Relaxed structures from a DFT study of H2O adsorbed on bare Si(111), with adatoms and rest atoms (2×2)

They can include metastable forms and reference structures, such as a clean host or a free molecule. Learned potentials proposed many of the starting structures, and made any amorphous part.

A slab (H14OSi75), relaxed in r2SCAN+rVV10 with the first 36 atoms held:
90
Lattice="13.3149 0 0 -6.6574 11.531 0 0 0 27" pbc="T T F"
H 2.221 0.004 5
H 8.894 0.004 5.002
H 5.543 1.939 5.002
H 12.199 1.91 5.002
H 2.236 3.848 5.002
H 8.879 3.847 5
H -1.115 5.782 5.002
H 5.541 5.754 5.002
H -4.421 7.691 5.002
H 2.221 7.691 5
H -1.116 9.598 5.002
H 5.543 9.626 5.002
Si 2.219 0 6.497
Si 8.877 0 6.497
Si -1.11 1.922 6.497
Si 5.548 1.922 6.497
Si 2.219 3.844 6.497
Si 8.877 3.844 6.497
Si -1.11 5.766 6.497
Si 5.548 5.766 6.497
Si -4.438 7.687 6.497
Si 2.219 7.687 6.497
Si -1.11 9.609 6.497
Si 5.548 9.609 6.497
Si 0 0 7.282
Si 6.657 0 7.282
Si 3.329 1.922 7.282
Si 9.986 1.922 7.282
Si 0 3.844 7.282
Si 6.657 3.844 7.282
Si -3.329 5.766 7.282
Si 3.329 5.766 7.282
Si 0 7.687 7.282
Si 6.657 7.687 7.282
Si -3.329 9.609 7.282
Si 3.329 9.609 7.282
Si 0.071 -0.001 9.627
Si 3.296 1.859 9.629
Si 9.95 1.982 9.625
Si 6.728 3.843 9.625
Si 9.956 5.714 9.621
Si 3.293 5.827 9.627
Si 0.07 7.69 9.621
Si 3.289 9.549 9.629
Si -3.362 9.671 9.622
Si 6.658 0.003 9.674
Si 0.002 3.845 9.666
Si 6.656 7.691 9.666
Si 11.095 0 10.066
Si 4.438 3.844 10.066
Si -2.214 7.696 10.068
Si 1.102 1.935 10.515
Si 7.762 1.914 10.527
Si -2.205 3.845 10.502
Si 1.101 5.755 10.516
Si 7.759 5.779 10.502
Si 4.453 7.688 10.517
Si 1.097 9.622 10.525
Si 7.761 9.597 10.519
Si -2.203 11.527 10.525
Si 4.438 3.84 12.335
Si -2.22 7.692 12.321
Si 4.434 11.528 12.336
Si 1.182 1.797 12.919
Si 7.834 2.041 12.941
Si 10.967 3.847 12.899
Si 7.831 5.657 12.898
Si 1.175 5.89 12.918
Si 4.293 7.689 12.921
Si 1.168 9.485 12.936
Si -5.473 9.728 12.922
Si -2.359 11.522 12.935
Si 12.151 1.828 13.443
Si 2.323 3.845 13.445
Si 5.492 5.673 13.444
Si -1.173 5.865 13.439
Si -4.322 7.681 13.444
Si 5.496 9.7 13.447
Si 5.487 2.013 13.46
Si -1.182 9.489 13.47
Si 2.326 11.525 13.46
Si 2.215 -0.001 14.032
Si 8.887 3.866 14.002
Si 2.217 7.684 14.032
Si 4.433 3.849 14.732
Si 4.444 11.529 14.732
Si -2.289 7.577 14.768
H 9.676 5.514 16.036
O -3.136 6.183 16.545
H -2.415 5.684 16.948

A slab (H14OSi75), relaxed in r2SCAN+rVV10 with the first 36 atoms held:
90
Lattice="13.3149 0 0 -6.6574 11.531 0 0 0 27" pbc="T T F"
H 2.221 0.004 5
H 8.894 0.004 5.002
H 5.543 1.939 5.002
H 12.199 1.91 5.002
H 2.236 3.848 5.002
H 8.879 3.847 5
H -1.115 5.782 5.002
H 5.541 5.754 5.002
H -4.421 7.691 5.002
H 2.221 7.691 5
H -1.116 9.598 5.002
H 5.543 9.626 5.002
Si 2.219 0 6.497
Si 8.877 0 6.497
Si -1.11 1.922 6.497
Si 5.548 1.922 6.497
Si 2.219 3.844 6.497
Si 8.877 3.844 6.497
Si -1.11 5.766 6.497
Si 5.548 5.766 6.497
Si -4.438 7.687 6.497
Si 2.219 7.687 6.497
Si -1.11 9.609 6.497
Si 5.548 9.609 6.497
Si 0 0 7.282
Si 6.657 0 7.282
Si 3.329 1.922 7.282
Si 9.986 1.922 7.282
Si 0 3.844 7.282
Si 6.657 3.844 7.282
Si -3.329 5.766 7.282
Si 3.329 5.766 7.282
Si 0 7.687 7.282
Si 6.657 7.687 7.282
Si -3.329 9.609 7.282
Si 3.329 9.609 7.282
Si 0.071 0.004 9.625
Si 3.292 1.863 9.625
Si 9.954 1.988 9.629
Si 6.728 3.848 9.627
Si 9.953 5.706 9.621
Si 3.29 5.828 9.63
Si 0.071 7.688 9.621
Si 3.293 9.55 9.626
Si -3.358 9.663 9.62
Si 6.66 0.002 9.666
Si 0.001 3.844 9.674
Si 6.657 7.687 9.666
Si 11.096 0.002 10.066
Si 4.438 3.845 10.066
Si -2.213 7.68 10.068
Si 4.452 0.002 10.502
Si 1.104 1.933 10.528
Si 7.76 1.911 10.515
Si -2.202 3.85 10.525
Si 1.097 5.755 10.526
Si 7.762 5.781 10.519
Si 4.453 7.689 10.517
Si 1.101 9.623 10.516
Si 7.76 9.599 10.502
Si 11.095 0.017 12.335
Si 4.434 3.859 12.336
Si -2.219 7.694 12.32
Si 4.31 0.005 12.898
Si 1.179 1.807 12.941
Si 7.838 2.053 12.92
Si 10.956 3.862 12.935
Si 7.844 5.653 12.921
Si 1.166 5.896 12.937
Si 4.293 7.695 12.921
Si 1.177 9.49 12.917
Si -5.485 9.723 12.898
Si 8.98 0.004 13.444
Si 5.492 2.024 13.443
Si 5.498 5.683 13.447
Si -4.321 7.699 13.444
Si -1.171 9.517 13.438
Si 5.491 9.71 13.444
Si 12.147 1.839 13.46
Si 2.326 3.855 13.46
Si -1.184 5.896 13.471
Si 8.873 3.85 14.033
Si 2.218 7.696 14.032
Si -4.427 11.512 14.003
Si 11.091 0.001 14.732
Si 4.444 3.852 14.732
Si -2.29 7.808 14.768
H -3.631 9.845 16.033
O -3.129 9.171 16.538
H -2.414 9.668 16.955

A slab (H14OSi75), relaxed in r2SCAN+rVV10 with the first 36 atoms held:
90
Lattice="13.3149 0 0 -6.6574 11.531 0 0 0 27" pbc="T T F"
H 2.221 0.004 5
H 8.894 0.004 5.002
H 5.543 1.939 5.002
H 12.199 1.91 5.002
H 2.236 3.848 5.002
H 8.879 3.847 5
H -1.115 5.782 5.002
H 5.541 5.754 5.002
H -4.421 7.691 5.002
H 2.221 7.691 5
H -1.116 9.598 5.002
H 5.543 9.626 5.002
Si 2.219 0 6.497
Si 8.877 0 6.497
Si -1.11 1.922 6.497
Si 5.548 1.922 6.497
Si 2.219 3.844 6.497
Si 8.877 3.844 6.497
Si -1.11 5.766 6.497
Si 5.548 5.766 6.497
Si -4.438 7.687 6.497
Si 2.219 7.687 6.497
Si -1.11 9.609 6.497
Si 5.548 9.609 6.497
Si 0 0 7.282
Si 6.657 0 7.282
Si 3.329 1.922 7.282
Si 9.986 1.922 7.282
Si 0 3.844 7.282
Si 6.657 3.844 7.282
Si -3.329 5.766 7.282
Si 3.329 5.766 7.282
Si 0 7.687 7.282
Si 6.657 7.687 7.282
Si -3.329 9.609 7.282
Si 3.329 9.609 7.282
Si 0.062 0.001 9.621
Si 3.297 1.861 9.625
Si 9.951 1.983 9.621
Si 6.73 3.841 9.629
Si 9.953 5.705 9.626
Si 3.297 5.829 9.627
Si 0.073 7.692 9.629
Si 3.294 9.55 9.622
Si -3.361 9.672 9.625
Si 6.657 0.002 9.674
Si 0 3.847 9.666
Si 6.657 7.687 9.666
Si 11.087 0.002 10.068
Si 4.439 3.845 10.066
Si -2.218 7.689 10.066
Si 4.451 0.001 10.527
Si 1.104 1.935 10.502
Si 7.764 1.906 10.526
Si -2.203 3.844 10.516
Si 1.104 5.755 10.516
Si 7.761 5.779 10.517
Si 4.454 7.691 10.519
Si 1.107 9.627 10.525
Si 7.761 9.598 10.502
Si 11.102 0.004 12.321
Si 4.454 3.848 12.336
Si -2.204 7.695 12.335
Si 4.305 0.004 12.94
Si 1.179 1.814 12.899
Si 7.852 2.037 12.936
Si 10.959 3.843 12.917
Si 7.846 5.644 12.921
Si 1.187 5.893 12.92
Si 4.302 7.697 12.921
Si 1.195 9.498 12.935
Si -5.48 9.721 12.898
Si 12.156 1.823 13.438
Si 2.335 3.847 13.443
Si 5.501 5.681 13.447
Si -1.158 5.858 13.445
Si -4.322 7.689 13.444
Si 5.5 9.716 13.444
Si 9.026 0.001 13.471
Si 5.504 2.021 13.46
Si -1.152 9.517 13.46
Si 2.199 0.001 14.003
Si 8.885 3.847 14.032
Si 2.226 7.688 14.033
Si 4.442 3.853 14.732
Si -2.216 7.684 14.732
Si 11.232 0 14.767
H -6.287 11.393 16.04
O 6.195 11.491 16.547
H -0.389 0.83 16.959

A slab (H14OSi75), relaxed in r2SCAN+rVV10 with the first 36 atoms held:
90
Lattice="13.3149 0 0 -6.6574 11.531 0 0 0 27" pbc="T T F"
H 2.221 0.004 5
H 8.894 0.004 5.002
H 5.543 1.939 5.002
H 12.199 1.91 5.002
H 2.236 3.848 5.002
H 8.879 3.847 5
H -1.115 5.782 5.002
H 5.541 5.754 5.002
H -4.421 7.691 5.002
H 2.221 7.691 5
H -1.116 9.598 5.002
H 5.543 9.626 5.002
Si 2.219 0 6.497
Si 8.877 0 6.497
Si -1.11 1.922 6.497
Si 5.548 1.922 6.497
Si 2.219 3.844 6.497
Si 8.877 3.844 6.497
Si -1.11 5.766 6.497
Si 5.548 5.766 6.497
Si -4.438 7.687 6.497
Si 2.219 7.687 6.497
Si -1.11 9.609 6.497
Si 5.548 9.609 6.497
Si 0 0 7.282
Si 6.657 0 7.282
Si 3.329 1.922 7.282
Si 9.986 1.922 7.282
Si 0 3.844 7.282
Si 6.657 3.844 7.282
Si -3.329 5.766 7.282
Si 3.329 5.766 7.282
Si 0 7.687 7.282
Si 6.657 7.687 7.282
Si -3.329 9.609 7.282
Si 3.329 9.609 7.282
Si 3.304 1.836 9.643
Si 9.968 2.007 9.643
Si -0.011 3.813 9.647
Si 6.72 3.825 9.61
Si 9.98 5.738 9.635
Si 3.322 5.824 9.605
Si 0.006 7.69 9.625
Si -3.34 9.645 9.646
Si 3.318 9.558 9.606
Si -6.582 11.528 9.632
Si 6.645 0.037 9.655
Si 6.633 7.7 9.676
Si 11.101 0.013 10.072
Si 4.437 3.83 10.064
Si -2.25 7.692 10.304
Si 1.117 5.733 10.356
Si 7.748 5.769 10.418
Si 1.115 9.648 10.363
Si 1.111 1.926 10.531
Si 7.777 1.924 10.54
Si 7.77 9.592 10.517
Si -2.191 3.875 10.562
Si 4.417 7.691 10.562
Si -2.193 11.507 10.576
Si 11.114 0.035 12.344
Si 4.439 3.817 12.335
Si -2.18 7.692 12.612
Si 1.15 5.755 12.687
Si 1.14 9.643 12.695
Si 7.74 5.627 12.774
Si 1.189 1.767 12.947
Si -5.53 9.736 12.933
Si 7.842 2.094 12.968
Si -2.255 3.921 12.994
Si 4.259 7.697 13.018
Si -2.275 11.474 13.014
Si 8.856 7.641 13.301
Si 8.998 0.042 13.426
Si 2.333 3.818 13.414
Si 12.159 1.838 13.469
Si 5.495 2.021 13.474
Si 5.447 5.657 13.467
Si 5.455 9.728 13.496
Si -0.993 5.92 13.615
Si -1.006 9.469 13.625
Si 1.952 7.698 13.678
Si 8.903 3.954 13.983
Si -4.41 11.499 14.05
Si 4.418 3.841 14.745
Si 11.074 0.02 14.756
O 9.061 7.219 15.17
H 9.021 6.226 15.255
Si -0.08 7.693 15.305
H -3.417 7.514 15.571
